Relaxed crystal structures

Cs2Cd3Pb (Pmma), relaxed in r2SCAN:
{"group": "Pmma", "cell": {"a": 6.437, "b": 7.289, "c": 9.674}, "sites": [["Cs", "2e", 0.25, 0, 0.387], ["Cs", "2f", 0.25, 0.5, 0.1499], ["Cd", "2a", 0, 0, 0], ["Cd", "4k", 0.25, 0.2065, 0.7946], ["Pb", "2f", 0.25, 0.5, 0.5747]]}

CsPb (C2/c), relaxed in r2SCAN:
{"group": "C2/c", "cell": {"a": 15.638, "b": 7.997, "c": 14.491, "beta": 115.12}, "sites": [["Cs", "8f", 0.3606, 0.6676, 0.3527], ["Cs", "8f", 0.6442, 0.9211, 0.4632], ["Pb", "8f", 0.4275, 0.1691, 0.3004], ["Pb", "8f", 0.5859, 0.4334, 0.3572]]}

CsLiPb2 (Fd-3m), relaxed in r2SCAN:
{"group": "Fd-3m", "origin": 2, "cell": {"a": 13.645}, "sites": [["Cs", "16d", 0.5, 0.5, 0.5], ["Li", "16c", 0, 0, 0], ["Pb", "32e", 0.2063, 0.2063, 0.2063]]}

Cs4Pb9 (I4mm), relaxed in r2SCAN:
{"group": "I4mm", "cell": {"a": 11.19, "c": 9.911}, "sites": [["Cs", "8d", 0.2957, 0, 0.519], ["Pb", "2a", 0, 0, 0.3089], ["Pb", "8d", 0.2141, 0, 0.1143], ["Pb", "8c", 0.1418, 0.1418, 0.8551]]}

Cs4Pb2Sn7 (Imm2), relaxed in r2SCAN:
{"group": "Imm2", "cell": {"a": 11.221, "b": 10.999, "c": 9.808}, "sites": [["Cs", "4c", 0.295, 0, 0.524], ["Cs", "4d", 0, 0.293, 0.5145], ["Sn", "2a", 0, 0, 0.2979], ["Pb", "4c", 0.2126, 0, 0.1129], ["Sn", "4d", 0, 0.2089, 0.1084], ["Sn", "8e", 0.1339, 0.1378, 0.8581]]}

CsSn6 (Fm-3), relaxed in r2SCAN:
{"group": "Fm-3", "cell": {"a": 14.037}, "sites": [["Cs", "8c", 0.25, 0.25, 0.25], ["Sn", "48h", 0, 0.1093, 0.1784]]}

Cs4PbSn3 (Cc), relaxed in r2SCAN:
{"group": "Cc", "cell": {"a": 15.511, "b": 7.93, "c": 14.344, "beta": 115.39}, "sites": [["Cs", "4a", 0.3606, 0.6669, 0.3527], ["Cs", "4a", 0.6381, 0.6703, 0.1438], ["Cs", "4a", 0.6466, 0.9193, 0.4631], ["Cs", "4a", 0.3559, 0.921, 0.0359], ["Pb", "4a", 0.4289, 0.1714, 0.3006], ["Sn", "4a", 0.5696, 0.1768, 0.1992], ["Sn", "4a", 0.5846, 0.432, 0.3515], ["Sn", "4a", 0.4177, 0.432, 0.1457]]}

CsPb (P42/nnm), relaxed in r2SCAN:
{"group": "P4_2/nnm", "origin": 1, "cell": {"a": 9.586, "c": 10.904}, "sites": [["Cs", "4e", 0.25, 0.25, 0.25], ["Cs", "4c", 0, 0.5, 0], ["Pb", "8m", 0.1144, 0.1144, 0.8967]]}
